Relaxed structures from a DFT study of these cases:
- Fe on Ga's site with added H near the interface of amorphous Al2O3 on amorphous InGaZnO4
- Fe on Ga's site near the interface of amorphous Al2O3 on amorphous InGaZnO4

They can include metastable forms and reference structures, such as a clean host or a free molecule. Learned potentials proposed many of the starting structures, and made any amorphous part.

A periodic cell (Al52FeGa19HIn20O158Zn20, charge +2, net moment 4 μB), relaxed in HSE06:
271
Lattice="11 0 0 0 11 0 0 0 25.6374" pbc="T T T"
O 7.578 9.478 0.229
O 0.26 9.919 0.238
Ga 8.31 3.76 0.301
In 2.6 3.968 0.493
O 5.7 7.209 0.646
Zn 6.923 0.244 0.665
Zn 3.541 0.563 0.669
In 9.405 9.085 1.048
Ga 5.697 5.327 1.064
O 8.997 5.33 1.08
In 10.961 6.146 1.143
In 3.584 7.532 1.068
O 1.396 7.723 1.126
O 5.853 3.241 1.178
O 3.846 5.408 1.315
O 3.07 2.225 1.65
O 9.082 2.689 1.62
Zn 10.992 2.903 1.611
O 3.336 9.843 1.612
O 0.4 0.972 1.733
Zn 1.457 9.656 1.822
O 0.92 4.487 2.2
O 5.835 0.311 2.358
O 9.648 7.551 2.531
O 8.796 10.583 2.492
Ga 5.807 2.135 2.574
O 6.388 5.593 2.865
Zn 8.449 5.814 2.916
Ga 10.361 0.317 3.076
O 4.292 7.727 3.082
Ga 2.846 2.041 3.441
Zn 8.844 2.883 3.512
O 0.401 9.747 3.494
In 4.269 9.907 3.482
O 1.05 6.737 3.737
O 7.145 2.106 3.855
O 4.599 2.705 3.894
Zn 4.982 4.711 3.953
Ga 1.347 4.897 3.97
Ga 10.735 8.004 3.957
In 7.362 10.93 4.121
O 2.931 0.393 4.196
O 9.312 4.567 4.269
Zn 2.868 7.151 4.251
In 6.015 7.354 4.28
O 1.671 3.036 4.404
O 6.013 9.408 4.446
O 10.119 1.478 4.49
O 3.212 5.218 4.592
O 7.884 6.931 5.029
Zn 1.597 10.208 5.015
O 2.95 8.852 5.139
Ga 5.727 2.446 5.482
O 8.714 10.101 5.518
O 6.148 4.262 5.55
Zn 0.114 2.988 5.657
O 10.624 8.164 5.761
O 6.54 0.899 5.946
O 0.847 4.928 5.903
In 8.256 5.038 5.947
O 5.063 6.877 6.141
In 2.778 4.061 6.355
In 9.762 0.564 6.47
O 4.154 2.401 6.626
In 8.635 8.258 6.562
Zn 0.272 6.57 6.702
O 0.831 10.778 6.731
In 3.841 8.31 6.928
Zn 2.734 0.959 7.072
O 9.745 2.622 7.051
O 1.515 2.574 7.214
Zn 5.68 5.418 7.315
O 4.139 10.415 7.31
O 9.391 6.34 7.372
O 1.721 7.703 7.628
In 6.368 10.823 7.655
O 7.437 4.456 7.789
O 7.056 8.833 7.839
Ga 0.808 9.315 7.872
O 8.422 0.455 8.136
O 3.973 4.563 8.077
In 8.084 2.579 8.512
Ga 4.418 2.676 8.548
O 10.125 9.113 8.634
O 6.083 1.889 8.681
In 0.224 3.039 8.787
Zn 8.589 5.519 8.996
O 4.147 8.316 9.044
O 3.308 1.185 9.14
Ga 3.868 10.232 9.179
O 5.849 6.114 9.309
O 1.957 9.768 9.354
O 10.929 1.145 9.575
O 9.447 3.814 9.648
Zn 2.217 7.665 9.629
In 6.253 8.129 9.633
O 5.662 10.371 9.811
Ga 4.346 5.277 9.88
In 9.349 10.934 9.951
Zn 1.605 0.497 10.105
O 1.661 3.893 10.069
Ga 9.966 7.955 10.104
O 8.326 7.076 10.199
O 4.455 3.462 10.361
O 0.441 6.947 10.37
Zn 6.147 1.217 10.56
O 8.084 1.502 10.594
O 3.108 6.333 10.793
Ga 2.867 2.904 11.116
O 9.749 9.398 11.298
In 1.066 5.326 11.538
O 2.15 1.347 11.709
In 9.161 2.831 11.758
O 5.897 8.446 11.938
O 3.43 9.199 11.9
Zn 7.801 6.323 11.969
Fe 4.265 7.458 12.046
O 5.226 1.194 12.229
O 5.285 6.077 12.235
O 10.875 3.751 12.284
O 8.058 4.533 12.375
Zn 5.038 10.298 12.391
O 2.877 3.967 12.685
O 10.138 1.102 12.822
Ga 0.943 1.223 13.09
Ga 9.818 8.97 13.095
O 8.322 7.783 13.203
H 2.377 3.463 13.38
O 0.556 8.255 13.403
Ga 2.269 9.098 13.357
Zn 4.374 4.904 13.516
O 3.275 7.263 13.511
O 0.73 5.598 13.613
Ga 5.938 2.018 13.678
O 7.793 2.191 13.736
Ga 6.696 8.4 13.794
O 1.557 10.732 13.947
O 5.875 3.815 14.008
Al 0.055 4.031 14.085
Al 7.733 4.075 14.053
O 6.253 10.158 14.062
O 1.188 2.631 14.223
Al 0.667 6.963 14.644
O 9.511 9.926 14.598
In 9.264 1.041 14.787
O 9.428 3.866 14.818
O 7.457 5.599 15.024
O 3.132 9.193 15.071
O 5.74 7.608 15.237
O 5.322 1.44 15.36
O 4.149 5.694 15.388
Al 3.676 7.496 15.386
O 10.206 7.205 15.572
O 1.994 6.777 15.737
Al 1.996 10.411 15.71
Al 6.174 10.915 15.669
O 3.099 3.419 15.832
Al 5.852 5.7 15.872
O 0.679 4.278 16.019
Al 1.419 2.531 16.054
Al 2.457 5.056 16.113
Al 8.642 6.475 16.061
Al 9.858 8.948 16.052
O 7.814 0.299 16.211
O 2.255 1.012 16.291
O 10.557 1.904 16.297
Al 4.619 2.758 16.418
O 8.21 8.239 16.351
O 0.489 9.632 16.375
Al 9.817 3.56 16.646
O 5.78 4.092 16.778
O 5.532 9.738 16.795
Al 6.545 8.23 16.954
O 8.102 2.779 17.217
O 8.929 5.122 17.186
O 3.959 7.659 17.306
O 6.674 6.405 17.37
Al 7.309 4.282 17.64
O 2.735 10.151 17.635
Al 7.91 1.13 17.774
O 4.304 1.933 17.924
O 2.513 5.215 17.87
Al 4.2 9.306 17.867
O 1.53 2.586 18.041
Al 2.64 1.062 18.139
Al 0.984 9.575 18.098
Al 2.742 6.873 18.368
O 10.326 3.496 18.476
O 6.496 0.533 18.644
O 1.386 7.944 18.578
O 10.203 9.09 18.569
O 9.364 0.803 18.719
Al 10.915 1.798 18.712
Al 1.161 4.304 18.669
O 6.761 8.503 18.721
O 0.903 0.212 18.828
O 0.119 5.737 18.89
Al 9.463 5.042 19.224
Al 7.217 6.784 19.157
O 7.484 4.729 19.334
O 8.954 6.826 19.321
Al 10.703 7.43 19.289
Al 5.125 1.507 19.475
O 4.557 9.342 19.633
Al 9.492 10.301 19.658
Al 6.39 9.967 19.808
O 3.35 0.872 19.869
O 3.481 6.732 19.962
O 1.892 4.243 20.357
O 5.966 6.384 20.351
O 0.476 1.921 20.462
O 5.991 2.803 20.455
O 8.005 10.197 20.509
Al 0.996 0.195 20.73
Al 6.158 4.621 20.803
Al 4.863 7.761 20.756
O 2.077 9.755 20.848
O 5.573 0.353 20.878
O 9.786 4.701 20.947
O 0.116 7.471 21.009
Al 3.767 10.466 20.954
Al 2.964 5.476 21.08
O 10.458 10.383 21.08
O 6.22 8.79 21.442
Al 1.317 3.006 21.5
O 4.389 4.573 21.651
Al 6.606 1.666 21.821
Al 0.068 5.782 21.823
Al 1.67 8.174 21.78
O 3.628 8.258 22.007
Al 7.602 9.63 22.137
O 8.267 2.353 22.25
O 1.837 6.289 22.162
O 7.193 4.862 22.309
Al 8.877 4.206 22.397
O 1.01 0.474 22.533
O 2.703 2.458 22.514
O 0.455 3.992 22.644
O 3.873 10.942 22.758
Al 4.156 3.367 22.926
Al 10.613 10.249 22.872
O 6.997 0.115 23.003
O 9.069 9.085 22.984
O 5.615 2.39 23.134
O 9.79 5.944 23.088
Al 2.474 0.853 23.312
O 0.771 8.865 23.275
O 5.045 6.47 23.601
Al 4.156 7.933 23.638
Al 6.59 5.773 23.713
Al 5.358 10.854 23.734
Al 9.29 7.47 23.758
Al 8.706 1.732 23.866
O 9.999 0.539 24.175
O 9.321 3.55 24.202
O 7.593 7.177 24.192
O 5.375 9.147 24.241
Al 0.107 3.934 24.333
O 4.076 3.486 24.691
O 2.84 8.07 24.771
O 2.14 0.534 24.967
Al 5.726 2.654 25.027
Al 1.048 8.408 25.011
O 6.703 4.629 25.108
O 5.202 0.821 25.234
O 7.511 1.969 25.18
O 1.013 5.129 25.23
O 10.277 7.669 25.226
Al 6.563 8.231 25.187
O 0.575 2.572 25.337
Al 0.433 0.749 25.493

A periodic cell (Al52FeGa19HIn20O158Zn20, charge +1, net moment 5 μB), relaxed in HSE06:
271
Lattice="11 0 0 0 11 0 0 0 25.6374" pbc="T T T"
O 7.583 9.474 0.224
O 0.269 9.918 0.239
Ga 8.309 3.761 0.309
In 2.596 3.961 0.491
O 5.703 7.205 0.65
Zn 6.927 0.24 0.66
Zn 3.552 0.554 0.673
Ga 5.695 5.321 1.07
O 8.988 5.334 1.085
In 3.58 7.524 1.072
O 1.394 7.719 1.124
In 9.411 9.081 1.053
O 5.855 3.234 1.177
In 10.958 6.143 1.154
O 3.844 5.403 1.3
O 3.068 2.221 1.639
O 9.084 2.69 1.621
Zn 10.994 2.897 1.622
O 3.344 9.821 1.59
O 0.399 0.968 1.735
Zn 1.465 9.65 1.83
O 0.918 4.485 2.199
O 5.829 0.301 2.335
O 9.655 7.543 2.532
O 8.806 10.576 2.487
Ga 5.815 2.122 2.573
O 6.378 5.578 2.868
Zn 8.44 5.809 2.932
Ga 10.371 0.301 3.086
O 4.277 7.709 3.086
Ga 2.845 2.027 3.433
Zn 8.847 2.869 3.522
O 0.411 9.733 3.5
In 4.271 9.886 3.47
O 1.062 6.727 3.74
O 7.154 2.075 3.845
O 4.599 2.678 3.884
Zn 4.981 4.686 3.967
Ga 1.353 4.881 3.976
Ga 10.743 7.989 3.963
O 2.914 0.358 4.134
In 7.371 10.915 4.126
O 9.287 4.56 4.274
Zn 2.877 7.134 4.296
In 5.999 7.338 4.294
O 1.657 3.012 4.383
O 6.023 9.392 4.412
O 10.115 1.463 4.492
O 3.208 5.191 4.587
O 7.871 6.916 5.03
Zn 1.617 10.196 5.031
O 2.974 8.846 5.163
Ga 5.696 2.409 5.497
O 6.135 4.223 5.549
O 8.731 10.077 5.504
Zn 0.121 2.956 5.666
O 10.614 8.13 5.762
O 6.529 0.864 5.939
O 0.844 4.901 5.897
In 8.222 5.021 5.955
O 5.032 6.861 6.137
In 2.781 4.034 6.374
In 9.76 0.536 6.482
O 4.128 2.321 6.605
In 8.628 8.244 6.577
Zn 0.251 6.533 6.703
O 0.819 10.746 6.73
In 3.848 8.296 6.977
O 9.739 2.588 7.052
Zn 2.718 0.932 7.151
O 1.495 2.537 7.205
Zn 5.615 5.389 7.346
O 9.371 6.317 7.373
O 4.115 10.387 7.375
O 1.719 7.678 7.611
In 6.333 10.824 7.676
O 7.424 4.422 7.789
O 7.024 8.828 7.818
Ga 0.792 9.288 7.883
O 3.97 4.499 8.039
O 8.409 0.427 8.141
In 8.08 2.557 8.509
Ga 4.415 2.706 8.539
O 10.097 9.067 8.614
O 6.072 1.881 8.664
In 0.222 2.995 8.796
Zn 8.553 5.503 9.002
O 4.142 8.298 9.122
O 3.306 1.195 9.19
O 5.87 6.13 9.228
O 1.93 9.742 9.346
Ga 3.849 10.207 9.264
O 10.929 1.094 9.57
O 9.445 3.795 9.64
Zn 2.2 7.557 9.574
In 6.282 8.141 9.651
O 5.673 10.376 9.817
In 9.325 10.92 9.964
O 1.652 3.831 10.065
Ga 9.933 7.915 10.1
Zn 1.593 0.443 10.163
O 8.282 7.06 10.201
Ga 4.63 5.29 10.256
O 0.411 6.904 10.334
O 4.508 3.431 10.375
Zn 6.129 1.239 10.56
O 8.077 1.505 10.595
O 3.067 6.276 10.787
Ga 2.892 2.874 11.086
O 9.727 9.37 11.283
In 1.103 5.305 11.513
O 2.139 1.351 11.726
In 9.168 2.856 11.741
O 3.36 9.422 11.846
O 5.391 5.921 11.938
Zn 7.512 6.277 11.94
Fe 4.159 7.531 11.915
O 5.903 8.478 11.963
O 5.241 1.222 12.244
O 10.885 3.767 12.284
O 8.075 4.529 12.378
Zn 5.028 10.323 12.408
O 2.942 3.966 12.653
O 10.129 1.133 12.814
Ga 0.932 1.254 13.098
Ga 9.79 8.904 13.073
O 8.293 7.736 13.195
Ga 2.284 9.172 13.338
H 2.454 3.488 13.365
Zn 4.46 4.978 13.417
O 0.569 8.275 13.369
O 3.308 7.369 13.507
O 0.811 5.592 13.606
Ga 5.944 2.04 13.693
O 7.798 2.203 13.781
Ga 6.688 8.435 13.761
O 5.886 3.837 14.02
O 1.499 10.761 13.98
Al 0.072 4.055 14.075
Al 7.75 4.082 14.053
O 6.264 10.192 14.076
O 1.193 2.654 14.233
Al 0.715 6.983 14.597
O 9.495 9.914 14.556
In 9.271 1.032 14.777
O 9.448 3.919 14.819
O 7.452 5.598 15.034
O 3.124 9.246 15.087
O 5.759 7.63 15.237
O 4.151 5.717 15.33
Al 3.674 7.533 15.345
O 5.33 1.46 15.38
O 10.228 7.212 15.503
O 2.001 6.805 15.743
Al 1.967 10.434 15.717
Al 6.185 10.934 15.678
O 3.099 3.434 15.844
Al 5.841 5.719 15.865
O 0.686 4.296 16.04
Al 8.679 6.471 16.008
Al 9.863 8.944 15.996
Al 1.421 2.553 16.057
Al 2.469 5.08 16.092
O 7.831 0.304 16.223
O 2.245 1.028 16.308
O 10.551 1.922 16.293
Al 4.619 2.777 16.423
O 8.243 8.22 16.366
O 0.462 9.651 16.394
Al 9.824 3.584 16.638
O 5.766 4.116 16.787
O 5.547 9.753 16.803
Al 6.561 8.234 16.942
O 8.099 2.812 17.21
O 8.94 5.155 17.184
O 3.962 7.676 17.291
O 6.652 6.411 17.384
Al 7.308 4.325 17.623
O 2.726 10.166 17.655
Al 7.919 1.161 17.771
Al 4.198 9.32 17.849
O 4.301 1.948 17.931
O 2.521 5.233 17.857
Al 2.637 1.075 18.145
O 1.529 2.601 18.053
Al 0.973 9.587 18.115
Al 2.745 6.892 18.348
O 10.325 3.515 18.475
O 6.505 0.558 18.644
O 1.386 7.955 18.581
O 10.217 9.107 18.627
O 9.363 0.832 18.732
Al 10.917 1.821 18.721
Al 1.166 4.326 18.651
O 6.775 8.519 18.717
O 0.898 0.23 18.842
O 0.123 5.754 18.901
Al 9.466 5.055 19.224
Al 7.222 6.799 19.151
O 7.489 4.74 19.33
O 8.956 6.835 19.345
Al 10.703 7.446 19.305
Al 5.129 1.523 19.473
O 4.561 9.357 19.624
Al 9.494 10.331 19.672
Al 6.395 9.982 19.795
O 3.348 0.89 19.878
O 3.486 6.747 19.947
O 1.898 4.258 20.348
O 5.972 6.398 20.352
O 0.475 1.937 20.474
O 5.996 2.814 20.457
O 8.002 10.218 20.513
Al 0.996 0.21 20.74
Al 4.866 7.774 20.743
Al 6.168 4.633 20.794
O 5.573 0.365 20.874
O 9.793 4.703 20.949
O 2.077 9.766 20.854
Al 3.77 10.479 20.947
O 0.119 7.48 21.024
Al 2.971 5.491 21.065
O 10.452 10.412 21.101
O 6.22 8.802 21.439
Al 1.328 3.025 21.496
O 4.393 4.585 21.643
Al 6.608 1.673 21.82
Al 0.075 5.787 21.825
Al 1.675 8.182 21.784
O 3.633 8.259 22.005
Al 7.603 9.637 22.134
O 1.847 6.295 22.158
O 8.271 2.356 22.252
O 7.198 4.867 22.307
Al 8.88 4.211 22.396
O 1.018 0.481 22.544
O 2.711 2.467 22.51
O 0.468 4.002 22.648
O 3.877 10.947 22.755
Al 4.163 3.38 22.922
Al 10.617 10.257 22.882
O 6.995 0.118 23.003
O 9.067 9.088 22.985
O 5.622 2.404 23.131
O 9.793 5.947 23.088
Al 2.484 0.865 23.316
O 0.774 8.871 23.28
O 5.046 6.465 23.605
Al 4.157 7.927 23.636
Al 6.591 5.771 23.714
Al 5.359 10.848 23.732
Al 9.29 7.474 23.758
Al 8.711 1.739 23.869
O 10.002 0.543 24.181
O 9.325 3.553 24.201
O 7.594 7.174 24.192
O 5.375 9.142 24.241
Al 0.109 3.937 24.335
O 4.076 3.488 24.686
O 2.839 8.059 24.768
O 2.149 0.54 24.97
Al 5.727 2.655 25.024
Al 1.05 8.405 25.014
O 6.703 4.625 25.108
O 5.204 0.822 25.223
O 7.514 1.969 25.179
O 1.009 5.133 25.233
O 10.275 7.671 25.226
Al 6.563 8.227 25.19
O 0.578 2.574 25.34
Al 0.442 0.748 25.5

A periodic cell (Al52FeGa19HIn20O158Zn20, net moment 4 μB), relaxed in HSE06:
271
Lattice="11 0 0 0 11 0 0 0 25.6374" pbc="T T T"
O 7.57 9.468 0.215
O 0.258 9.908 0.218
Ga 8.295 3.752 0.295
In 2.574 3.955 0.48
O 5.688 7.195 0.629
Zn 6.909 0.233 0.655
Zn 3.539 0.553 0.669
In 9.4 9.076 1.041
Ga 5.677 5.312 1.06
O 8.968 5.327 1.069
In 10.942 6.134 1.144
In 3.568 7.522 1.06
O 1.38 7.711 1.109
O 5.83 3.23 1.165
O 3.825 5.401 1.274
O 3.05 2.218 1.633
O 9.073 2.686 1.607
Zn 10.983 2.887 1.61
O 3.329 9.817 1.581
O 0.378 0.956 1.715
Zn 1.451 9.647 1.815
O 0.907 4.478 2.175
O 5.803 0.294 2.319
O 9.644 7.533 2.51
O 8.793 10.567 2.471
Ga 5.801 2.114 2.561
O 6.368 5.573 2.848
Zn 8.428 5.8 2.921
Ga 10.359 0.291 3.075
O 4.28 7.706 3.063
Ga 2.837 2.025 3.431
Zn 8.844 2.862 3.513
O 0.398 9.724 3.481
In 4.25 9.883 3.467
O 1.058 6.718 3.699
O 7.154 2.06 3.811
O 4.593 2.67 3.875
Ga 10.735 7.974 3.94
Zn 4.989 4.68 3.973
Ga 1.342 4.876 3.959
O 2.886 0.353 4.13
In 7.365 10.913 4.121
O 1.626 3.012 4.348
O 9.291 4.556 4.255
Zn 2.876 7.115 4.263
In 6.001 7.337 4.276
O 6.011 9.393 4.399
O 10.104 1.453 4.475
O 3.203 5.179 4.554
O 7.875 6.913 5.002
Zn 1.589 10.177 5.038
O 2.955 8.832 5.116
Ga 5.697 2.413 5.5
O 6.163 4.217 5.521
O 8.726 10.075 5.493
Zn 0.119 2.96 5.657
O 10.605 8.118 5.729
O 6.556 0.878 5.93
O 0.85 4.92 5.883
In 8.233 5.022 5.945
O 5.032 6.852 6.105
In 2.78 4.046 6.367
In 9.761 0.534 6.476
O 4.136 2.34 6.58
In 8.633 8.237 6.563
Zn 0.275 6.562 6.714
O 0.801 10.735 6.733
In 3.85 8.309 6.927
O 9.735 2.593 7.03
Zn 2.745 0.955 7.098
O 1.488 2.528 7.156
O 4.123 10.411 7.278
Zn 5.621 5.416 7.372
O 9.384 6.322 7.356
O 1.718 7.722 7.618
In 6.361 10.832 7.665
O 7.431 4.444 7.777
O 7.054 8.83 7.819
O 3.976 4.511 7.993
Ga 0.82 9.333 7.958
O 8.432 0.433 8.14
In 8.084 2.566 8.495
O 6.083 1.911 8.642
Ga 4.413 2.742 8.554
O 10.124 9.088 8.672
In 0.244 2.989 8.785
Zn 8.564 5.519 8.997
O 4.174 8.35 9.019
O 3.325 1.198 9.118
O 5.889 6.146 9.24
Ga 3.87 10.253 9.17
O 1.974 9.797 9.385
O 10.96 1.096 9.589
O 9.448 3.788 9.616
Zn 2.291 7.585 9.583
In 6.283 8.163 9.661
O 5.673 10.425 9.752
O 1.689 3.811 9.993
In 9.357 10.912 9.97
Zn 1.671 0.542 10.18
O 8.336 7.043 10.222
Ga 9.976 7.915 10.156
Ga 4.671 5.34 10.344
O 4.547 3.458 10.364
O 0.477 6.946 10.379
Zn 6.135 1.256 10.547
O 8.095 1.494 10.594
O 3.115 6.312 10.752
Ga 2.92 3.01 11.191
O 9.741 9.378 11.33
In 1.251 5.316 11.486
In 9.214 2.855 11.698
O 2.207 1.427 11.764
Fe 4.356 7.629 11.941
O 6.075 8.623 11.898
O 5.511 5.949 11.987
Zn 7.563 6.258 11.954
O 3.397 9.437 11.979
O 10.936 3.807 12.195
O 5.305 1.252 12.264
O 8.143 4.504 12.407
O 2.884 4.245 12.528
Zn 5.038 10.366 12.465
O 10.171 1.188 12.827
Ga 0.99 1.339 13.125
Ga 9.771 8.914 13.119
Zn 4.472 4.855 13.338
O 8.318 7.709 13.256
Ga 2.211 9.202 13.343
H 2.573 6.461 13.431
O 3.129 7.247 13.515
O 0.533 8.285 13.474
Ga 5.992 2.042 13.733
O 0.778 5.633 13.696
Ga 6.698 8.439 13.741
O 7.835 2.211 13.866
Al 0.062 4.058 13.94
O 1.495 10.805 13.997
O 5.921 3.846 14.051
Al 7.808 4.078 14.081
O 6.277 10.189 14.109
O 1.046 2.668 14.357
O 9.484 9.932 14.599
Al 0.638 6.998 14.729
In 9.33 1.049 14.81
O 9.523 3.946 14.847
O 7.47 5.585 15.053
O 3.086 9.196 15.067
O 5.714 7.614 15.208
O 4.126 5.702 15.341
O 5.343 1.452 15.402
Al 3.654 7.505 15.395
O 10.186 7.235 15.65
Al 1.965 10.43 15.72
Al 6.21 10.931 15.703
Al 5.829 5.668 15.819
O 1.982 6.784 15.816
O 3.085 3.407 15.888
Al 1.405 2.548 16.123
Al 2.495 5.055 16.145
Al 8.617 6.494 16.089
Al 9.81 8.983 16.075
O 7.852 0.287 16.253
O 2.242 1.016 16.329
O 10.535 1.9 16.404
Al 4.604 2.751 16.442
O 0.717 4.285 16.381
O 8.171 8.255 16.371
O 0.457 9.657 16.394
Al 9.856 3.597 16.674
O 5.747 4.097 16.793
O 5.518 9.756 16.803
Al 6.491 8.216 16.929
O 8.082 2.799 17.222
O 8.918 5.138 17.217
O 3.971 7.684 17.31
O 6.651 6.396 17.353
Al 7.288 4.301 17.627
O 2.716 10.151 17.66
Al 7.915 1.154 17.789
O 4.296 1.917 17.948
O 2.6 5.23 17.909
Al 4.194 9.328 17.872
O 1.53 2.55 18.116
Al 0.964 9.578 18.107
Al 2.628 1.057 18.167
Al 2.741 6.898 18.36
O 10.289 3.493 18.525
Al 1.125 4.333 18.513
O 1.373 7.954 18.587
O 10.178 9.09 18.573
O 6.495 0.536 18.656
Al 10.897 1.804 18.724
O 6.717 8.493 18.714
O 9.34 0.817 18.766
O 0.871 0.195 18.861
O 0.092 5.758 18.852
Al 7.191 6.781 19.143
Al 9.45 5.046 19.214
O 7.448 4.736 19.332
O 8.925 6.831 19.337
Al 10.68 7.432 19.279
Al 5.118 1.498 19.485
O 4.545 9.354 19.642
Al 9.482 10.303 19.666
Al 6.381 9.965 19.799
O 3.341 0.862 19.895
O 3.463 6.77 19.969
O 1.834 4.276 20.311
O 5.945 6.388 20.353
O 0.44 1.9 20.496
O 5.979 2.799 20.457
O 7.993 10.172 20.508
Al 0.969 0.185 20.748
Al 6.142 4.622 20.784
Al 4.85 7.766 20.756
O 5.574 0.349 20.889
O 9.763 4.71 20.943
O 2.054 9.746 20.855
Al 2.933 5.473 21.032
O 0.101 7.461 21.002
Al 3.746 10.449 20.966
O 10.434 10.365 21.099
Al 1.3 3.035 21.451
O 6.205 8.786 21.454
O 4.359 4.567 21.62
Al 6.593 1.666 21.816
Al 0.061 5.773 21.807
Al 1.656 8.163 21.771
O 3.621 8.284 22.009
O 1.834 6.289 22.15
Al 7.589 9.624 22.137
O 8.254 2.349 22.244
O 7.175 4.856 22.299
Al 8.861 4.205 22.386
O 2.676 2.459 22.485
O 0.997 0.435 22.557
O 0.448 3.996 22.63
O 3.86 10.949 22.761
Al 4.132 3.365 22.901
Al 10.598 10.229 22.883
O 6.992 0.112 23.008
O 9.049 9.074 22.993
O 5.598 2.395 23.122
O 9.784 5.936 23.084
Al 2.459 0.865 23.308
O 0.748 8.834 23.271
O 5.029 6.464 23.579
Al 4.145 7.929 23.631
Al 6.57 5.764 23.703
Al 5.347 10.849 23.727
Al 9.278 7.458 23.755
Al 8.69 1.726 23.859
O 9.978 0.531 24.177
O 9.306 3.545 24.188
O 7.578 7.162 24.183
O 5.364 9.142 24.238
Al 0.091 3.933 24.317
O 4.049 3.478 24.668
O 2.828 8.059 24.76
O 2.136 0.545 24.966
Al 5.706 2.655 25.013
Al 1.036 8.389 25.005
O 6.679 4.615 25.092
O 5.19 0.82 25.217
O 7.495 1.967 25.171
O 0.991 5.13 25.214
O 10.257 7.659 25.224
Al 6.553 8.222 25.18
O 0.559 2.57 25.322
Al 0.424 0.743 25.484
